Relaxed structures from a DFT study of AlH2(hfac) adsorbed on Al-terminated θ-CuAl2(001)

They can include metastable forms and reference structures, such as a clean host or a free molecule. Learned potentials proposed many of the starting structures, and made any amorphous part.

A slab (Al81C5Cu30F6H3O2), relaxed in rev-vdW-DF2 with the first 60 atoms held:
127
Lattice="13.5152 0 0 0 13.5152 0 0 0 25" pbc="T T F"
Al 2.275 0.068 6
Al 5.474 0.428 6
Al 13.447 2.275 6
Al 3.131 2.635 6
Al 7.681 2.771 6
Al 10.88 3.131 6
Al 5.338 4.978 6
Al 8.537 5.338 6
Al 13.087 5.474 6
Al 2.771 5.834 6
Al 10.744 7.681 6
Al 0.428 8.041 6
Al 4.978 8.177 6
Al 8.177 8.537 6
Al 2.635 10.384 6
Al 5.834 10.744 6
Al 10.384 10.88 6
Al 0.068 11.24 6
Al 8.041 13.087 6
Al 11.24 13.447 6
Cu 0 0 7.218
Cu 9.461 1.352 7.218
Cu 5.406 2.703 7.218
Cu 1.352 4.055 7.218
Cu 10.812 5.406 7.218
Cu 6.758 6.758 7.218
Cu 2.703 8.109 7.218
Cu 12.164 9.461 7.218
Cu 8.109 10.812 7.218
Cu 4.055 12.164 7.218
Al 3.987 0.924 8.435
Al 7.186 1.284 8.435
Al 11.736 1.419 8.435
Al 1.419 1.779 8.435
Al 9.393 3.627 8.435
Al 12.591 3.987 8.435
Al 3.627 4.122 8.435
Al 6.826 4.482 8.435
Al 1.284 6.33 8.435
Al 4.482 6.69 8.435
Al 9.033 6.826 8.435
Al 12.232 7.186 8.435
Al 6.69 9.033 8.435
Al 9.889 9.393 8.435
Al 0.924 9.529 8.435
Al 4.122 9.889 8.435
Al 12.096 11.736 8.435
Al 1.779 12.096 8.435
Al 6.33 12.232 8.435
Al 9.529 12.591 8.435
Cu 0 0 9.653
Cu 9.461 1.352 9.653
Cu 5.406 2.703 9.653
Cu 1.352 4.055 9.653
Cu 10.812 5.406 9.653
Cu 6.758 6.758 9.653
Cu 2.703 8.109 9.653
Cu 12.164 9.461 9.653
Cu 8.109 10.812 9.653
Cu 4.055 12.164 9.653
Al 4.979 8.244 10.75
Al 2.289 0.065 10.838
Al 5.497 0.416 10.812
Al 13.444 2.281 10.816
Al 3.131 2.616 10.798
Al 7.696 2.771 10.797
Al 10.902 3.109 10.794
Al 5.294 4.977 10.844
Al 8.533 5.3 10.777
Al 13.076 5.513 10.755
Al 10.717 7.691 10.768
Al 8.185 8.539 10.821
Al 2.632 10.367 10.85
Al 5.832 10.742 10.805
Al 10.388 10.904 10.808
Al 0.112 11.233 10.791
Al 8.029 13.086 10.816
Al 11.243 13.433 10.812
Al 2.768 5.824 10.926
Al 0.411 8.043 10.855
Cu 0.02 0 12.128
Cu 9.476 1.332 12.115
Cu 5.43 2.708 12.126
Cu 1.369 4.053 12.143
Cu 10.793 5.374 12.079
Cu 6.8 6.75 12.099
Cu 12.154 9.489 12.109
Cu 8.101 10.801 12.135
Cu 2.638 8.075 12.157
Cu 4.06 12.136 12.151
Al 6.958 4.448 13.013
Al 4.587 6.746 12.987
Al 6.548 9.07 13.022
Al 3.982 0.931 13.09
Al 7.198 1.239 13.085
Al 11.762 1.457 13.091
Al 1.49 1.761 13.083
Al 9.408 3.6 13.099
Al 12.566 3.943 13.052
Al 0.94 6.257 13.085
Al 9.063 6.836 13.07
Al 12.047 7.233 13.09
Al 9.865 9.334 13.072
Al 12.077 11.758 13.082
Al 1.747 11.973 13.059
Al 6.346 12.274 13.102
Al 9.58 12.564 13.085
Al 3.631 3.995 13.194
Al 0.818 9.526 13.248
Al 4.068 9.888 13.275
Al 2.596 7.88 14.644
O 3.995 6.528 14.764
H 1.172 8.961 14.854
O 1.348 6.535 14.995
C 3.865 5.097 15.086
H 3.546 9.201 15.085
F 6.272 5.064 15.316
C 1.53 5.461 15.839
C 5.078 4.731 15.926
C 2.674 4.768 15.886
F 12.719 4.977 15.973
F 5.121 3.4 16.17
H 2.739 3.905 16.55
C 0.341 5.182 16.709
F 5.113 5.365 17.122
F 0.521 4.089 17.48
F 0.071 6.233 17.527

A slab (Al81C5Cu30F6H3O2), relaxed in rev-vdW-DF2 with the first 60 atoms held:
127
Lattice="13.5152 0 0 0 13.5152 0 0 0 25" pbc="T T F"
Al 2.275 0.068 6
Al 5.474 0.428 6
Al 13.447 2.275 6
Al 3.131 2.635 6
Al 7.681 2.771 6
Al 10.88 3.131 6
Al 5.338 4.978 6
Al 8.537 5.338 6
Al 13.087 5.474 6
Al 2.771 5.834 6
Al 10.744 7.681 6
Al 0.428 8.041 6
Al 4.978 8.177 6
Al 8.177 8.537 6
Al 2.635 10.384 6
Al 5.834 10.744 6
Al 10.384 10.88 6
Al 0.068 11.24 6
Al 8.041 13.087 6
Al 11.24 13.447 6
Cu 0 0 7.218
Cu 9.461 1.352 7.218
Cu 5.406 2.703 7.218
Cu 1.352 4.055 7.218
Cu 10.812 5.406 7.218
Cu 6.758 6.758 7.218
Cu 2.703 8.109 7.218
Cu 12.164 9.461 7.218
Cu 8.109 10.812 7.218
Cu 4.055 12.164 7.218
Al 3.987 0.924 8.435
Al 7.186 1.284 8.435
Al 11.736 1.419 8.435
Al 1.419 1.779 8.435
Al 9.393 3.627 8.435
Al 12.591 3.987 8.435
Al 3.627 4.122 8.435
Al 6.826 4.482 8.435
Al 1.284 6.33 8.435
Al 4.482 6.69 8.435
Al 9.033 6.826 8.435
Al 12.232 7.186 8.435
Al 6.69 9.033 8.435
Al 9.889 9.393 8.435
Al 0.924 9.529 8.435
Al 4.122 9.889 8.435
Al 12.096 11.736 8.435
Al 1.779 12.096 8.435
Al 6.33 12.232 8.435
Al 9.529 12.591 8.435
Cu 0 0 9.653
Cu 9.461 1.352 9.653
Cu 5.406 2.703 9.653
Cu 1.352 4.055 9.653
Cu 10.812 5.406 9.653
Cu 6.758 6.758 9.653
Cu 2.703 8.109 9.653
Cu 12.164 9.461 9.653
Cu 8.109 10.812 9.653
Cu 4.055 12.164 9.653
Al 10.905 3.118 10.739
Al 2.303 0.094 10.813
Al 5.511 0.434 10.798
Al 13.447 2.271 10.798
Al 3.145 2.625 10.821
Al 5.303 4.995 10.755
Al 13.084 5.511 10.806
Al 2.77 5.836 10.817
Al 10.721 7.668 10.806
Al 0.413 8.031 10.813
Al 4.988 8.223 10.79
Al 8.208 8.519 10.791
Al 2.631 10.389 10.816
Al 5.837 10.753 10.819
Al 10.381 10.863 10.841
Al 0.083 11.223 10.812
Al 8.026 13.095 10.803
Al 11.225 13.398 10.782
Al 7.713 2.83 10.87
Al 8.534 5.335 10.911
Cu 9.456 1.347 12.119
Cu 5.466 2.734 12.141
Cu 1.373 4.062 12.134
Cu 6.752 6.785 12.086
Cu 2.698 8.118 12.127
Cu 12.137 9.46 12.13
Cu 8.124 10.813 12.12
Cu 4.076 12.175 12.123
Cu 0.044 13.494 12.113
Cu 10.756 5.395 12.185
Al 11.803 1.366 13.034
Al 12.628 3.905 13.008
Al 4.461 6.654 13.03
Al 9.82 9.188 13.05
Al 4.024 0.939 13.103
Al 1.525 1.752 13.074
Al 3.663 4.167 13.09
Al 6.733 4.59 13.121
Al 1.187 6.371 13.076
Al 12.205 7.195 13.116
Al 6.665 9.063 13.059
Al 0.91 9.558 13.09
Al 4.186 9.878 13.083
Al 12.043 11.762 13.076
Al 1.794 12.023 13.072
Al 6.378 12.346 13.062
Al 9.553 12.581 13.098
Al 7.218 1.316 13.192
Al 9.945 3.383 13.322
Al 8.901 6.737 13.374
H 7.311 1.862 14.936
O 7.417 4.662 14.918
C 8.225 5.869 15.245
O 9.698 3.308 15.251
F 6.134 7.013 15.593
Al 7.926 3.122 15.792
F 12.489 3.887 16.009
C 10.162 4.428 15.96
C 9.47 5.579 15.977
C 7.35 6.749 16.13
F 7.959 7.94 16.372
H 9.871 6.402 16.572
C 11.393 4.173 16.779
H 7.734 3.04 17.35
F 7.1 6.179 17.345
F 11.714 5.242 17.538
F 11.221 3.106 17.598

A slab (Al81C5Cu30F6H3O2), relaxed in rev-vdW-DF2 with the first 60 atoms held:
127
Lattice="13.5152 0 0 0 13.5152 0 0 0 25" pbc="T T F"
Al 2.275 0.068 6
Al 5.474 0.428 6
Al 13.447 2.275 6
Al 3.131 2.635 6
Al 7.681 2.771 6
Al 10.88 3.131 6
Al 5.338 4.978 6
Al 8.537 5.338 6
Al 13.087 5.474 6
Al 2.771 5.834 6
Al 10.744 7.681 6
Al 0.428 8.041 6
Al 4.978 8.177 6
Al 8.177 8.537 6
Al 2.635 10.384 6
Al 5.834 10.744 6
Al 10.384 10.88 6
Al 0.068 11.24 6
Al 8.041 13.087 6
Al 11.24 13.447 6
Cu 0 0 7.218
Cu 9.461 1.352 7.218
Cu 5.406 2.703 7.218
Cu 1.352 4.055 7.218
Cu 10.812 5.406 7.218
Cu 6.758 6.758 7.218
Cu 2.703 8.109 7.218
Cu 12.164 9.461 7.218
Cu 8.109 10.812 7.218
Cu 4.055 12.164 7.218
Al 3.987 0.924 8.435
Al 7.186 1.284 8.435
Al 11.736 1.419 8.435
Al 1.419 1.779 8.435
Al 9.393 3.627 8.435
Al 12.591 3.987 8.435
Al 3.627 4.122 8.435
Al 6.826 4.482 8.435
Al 1.284 6.33 8.435
Al 4.482 6.69 8.435
Al 9.033 6.826 8.435
Al 12.232 7.186 8.435
Al 6.69 9.033 8.435
Al 9.889 9.393 8.435
Al 0.924 9.529 8.435
Al 4.122 9.889 8.435
Al 12.096 11.736 8.435
Al 1.779 12.096 8.435
Al 6.33 12.232 8.435
Al 9.529 12.591 8.435
Cu 0 0 9.653
Cu 9.461 1.352 9.653
Cu 5.406 2.703 9.653
Cu 1.352 4.055 9.653
Cu 10.812 5.406 9.653
Cu 6.758 6.758 9.653
Cu 2.703 8.109 9.653
Cu 12.164 9.461 9.653
Cu 8.109 10.812 9.653
Cu 4.055 12.164 9.653
Al 2.279 0.143 10.73
Al 5.469 0.43 10.833
Al 3.125 2.639 10.806
Al 7.679 2.791 10.812
Al 10.919 3.126 10.792
Al 5.321 4.979 10.816
Al 8.532 5.32 10.813
Al 13.097 5.463 10.837
Al 2.788 5.826 10.817
Al 10.727 7.687 10.805
Al 0.428 8.011 10.793
Al 4.985 8.182 10.804
Al 8.189 8.522 10.806
Al 5.824 10.711 10.792
Al 10.369 10.906 10.754
Al 8.002 13.097 10.781
Al 11.218 13.461 10.828
Al 13.442 2.267 10.853
Al 2.611 10.383 10.867
Al 0.099 11.225 10.876
Cu 9.44 1.363 12.113
Cu 5.387 2.69 12.14
Cu 10.817 5.415 12.124
Cu 6.767 6.743 12.12
Cu 2.709 8.122 12.134
Cu 12.172 9.442 12.099
Cu 8.095 10.79 12.097
Cu 4.084 12.156 12.111
Cu 13.44 13.509 12.14
Cu 1.354 4.012 12.165
Al 11.793 11.692 12.948
Al 3.8 0.977 13.02
Al 1.865 12.239 12.999
Al 7.155 1.225 13.083
Al 9.368 3.646 13.082
Al 12.552 3.899 13.066
Al 3.641 4.176 13.104
Al 6.873 4.455 13.086
Al 1.268 6.333 13.095
Al 4.485 6.657 13.09
Al 9.056 6.88 13.086
Al 12.291 7.171 13.072
Al 6.673 9.019 13.097
Al 9.881 9.367 13.079
Al 4.22 9.862 13.066
Al 6.353 12.243 13.083
Al 9.372 12.628 13.137
Al 11.622 1.443 13.212
Al 0.88 9.419 13.174
Al 1.297 1.758 13.328
O 1.171 11.96 14.691
H 11.861 0.926 14.799
Al 13.275 13.306 14.779
H 0.753 1.181 15.018
C 0.987 10.535 15.016
F 3.391 10.407 15.321
C 13.247 10.263 15.769
C 2.153 10.144 15.914
H 13.033 9.212 15.964
O 12.467 12.512 16.149
F 2.138 8.819 16.184
C 12.396 11.186 16.269
F 10.018 11.134 16.369
C 11.154 10.751 17.028
F 2.19 10.809 17.084
F 11.078 9.408 17.19
F 11.104 11.317 18.253

A slab (Al81C5Cu30F6H3O2), relaxed in rev-vdW-DF2 with the first 60 atoms held:
127
Lattice="13.5152 0 0 0 13.5152 0 0 0 25" pbc="T T F"
Al 2.275 0.068 6
Al 5.474 0.428 6
Al 13.447 2.275 6
Al 3.131 2.635 6
Al 7.681 2.771 6
Al 10.88 3.131 6
Al 5.338 4.978 6
Al 8.537 5.338 6
Al 13.087 5.474 6
Al 2.771 5.834 6
Al 10.744 7.681 6
Al 0.428 8.041 6
Al 4.978 8.177 6
Al 8.177 8.537 6
Al 2.635 10.384 6
Al 5.834 10.744 6
Al 10.384 10.88 6
Al 0.068 11.24 6
Al 8.041 13.087 6
Al 11.24 13.447 6
Cu 0 0 7.218
Cu 9.461 1.352 7.218
Cu 5.406 2.703 7.218
Cu 1.352 4.055 7.218
Cu 10.812 5.406 7.218
Cu 6.758 6.758 7.218
Cu 2.703 8.109 7.218
Cu 12.164 9.461 7.218
Cu 8.109 10.812 7.218
Cu 4.055 12.164 7.218
Al 3.987 0.924 8.435
Al 7.186 1.284 8.435
Al 11.736 1.419 8.435
Al 1.419 1.779 8.435
Al 9.393 3.627 8.435
Al 12.591 3.987 8.435
Al 3.627 4.122 8.435
Al 6.826 4.482 8.435
Al 1.284 6.33 8.435
Al 4.482 6.69 8.435
Al 9.033 6.826 8.435
Al 12.232 7.186 8.435
Al 6.69 9.033 8.435
Al 9.889 9.393 8.435
Al 0.924 9.529 8.435
Al 4.122 9.889 8.435
Al 12.096 11.736 8.435
Al 1.779 12.096 8.435
Al 6.33 12.232 8.435
Al 9.529 12.591 8.435
Cu 0 0 9.653
Cu 9.461 1.352 9.653
Cu 5.406 2.703 9.653
Cu 1.352 4.055 9.653
Cu 10.812 5.406 9.653
Cu 6.758 6.758 9.653
Cu 2.703 8.109 9.653
Cu 12.164 9.461 9.653
Cu 8.109 10.812 9.653
Cu 4.055 12.164 9.653
Al 2.273 0.053 10.814
Al 5.495 0.396 10.765
Al 13.425 2.287 10.806
Al 3.131 2.597 10.795
Al 10.884 3.116 10.805
Al 5.321 4.977 10.809
Al 8.526 5.293 10.797
Al 13.105 5.512 10.805
Al 2.794 5.839 10.811
Al 10.729 7.696 10.811
Al 0.439 8.061 10.844
Al 4.987 8.235 10.769
Al 8.194 8.542 10.803
Al 2.61 10.397 10.838
Al 10.394 10.893 10.819
Al 0.099 11.239 10.775
Al 8.021 13.075 10.792
Al 11.232 13.426 10.817
Al 7.674 2.737 10.871
Al 5.821 10.772 10.86
Cu 0.004 0.031 12.124
Cu 5.427 2.672 12.136
Cu 1.364 4.06 12.126
Cu 10.814 5.406 12.116
Cu 6.765 6.738 12.108
Cu 2.698 8.145 12.132
Cu 12.186 9.463 12.143
Cu 4.007 12.137 12.091
Cu 9.409 1.313 12.156
Cu 8.061 10.845 12.171
Al 7.052 0.902 13.037
Al 1.536 1.773 13.019
Al 6.588 9.021 12.986
Al 4.003 0.886 13.059
Al 11.71 1.46 13.082
Al 9.362 3.63 13.088
Al 12.577 3.936 13.062
Al 3.669 4.184 13.065
Al 6.874 4.46 13.085
Al 1.262 6.347 13.086
Al 4.483 6.7 13.081
Al 9.054 6.88 13.057
Al 12.286 7.164 13.077
Al 9.873 9.374 13.088
Al 0.964 9.681 13.116
Al 12.163 11.734 13.114
Al 9.639 12.537 13.077
Al 4.096 9.868 13.203
Al 1.776 12.245 13.267
Al 6.064 11.939 13.487
H 1.36 9.417 15.052
O 4.003 10.307 15.067
O 2.113 12.209 15.226
C 5.013 11.341 15.352
C 3.129 12.979 15.794
F 6.564 9.602 15.935
Al 2.348 10.464 15.865
C 4.419 12.578 15.882
F 1.536 1.232 15.994
C 5.99 10.758 16.364
H 5.103 13.246 16.41
C 2.62 0.652 16.577
F 6.994 11.643 16.611
F 3.572 1.603 16.726
H 2.282 10.438 17.437
F 5.414 10.464 17.562
F 2.22 0.279 17.822
